Relaxed point defects in ZnTa2O6 (R3)

Each is one defect in a periodic cell, named by the atoms that it adds and removes. Nearby atoms may have rearranged, and its site needn't be the most stable one. Unless it was free, the lattice is the bulk crystal's, which may come from another functional.

One interstitial He atom (HeO12Ta4Zn2), relaxed in r2SCAN with the lattice free:
19
Lattice="2.6296 4.5545 0 2.6296 -4.5545 0 0 6.0727 -9.2321" pbc="T T T"
Ta 2.63 1.518 -9.194
O 2.949 3.082 -8.173
O 1.194 5.014 -8.173
O 3.745 5.568 -8.173
He 2.63 7.591 -7.955
Ta 2.63 4.555 -6.849
O 1.662 3.198 -5.813
O 4.288 4.394 -5.813
O 1.939 6.071 -5.813
Zn 2.63 1.518 -5.318
Ta 2.63 -1.518 -4.54
O 3.071 0.047 -3.559
O 1.135 1.871 -3.559
O 3.683 2.636 -3.559
Ta 2.63 1.518 -2.26
O 1.668 0.163 -1.218
O 4.284 1.363 -1.218
O 1.936 3.029 -1.218
Zn 2.63 -1.518 -0.667
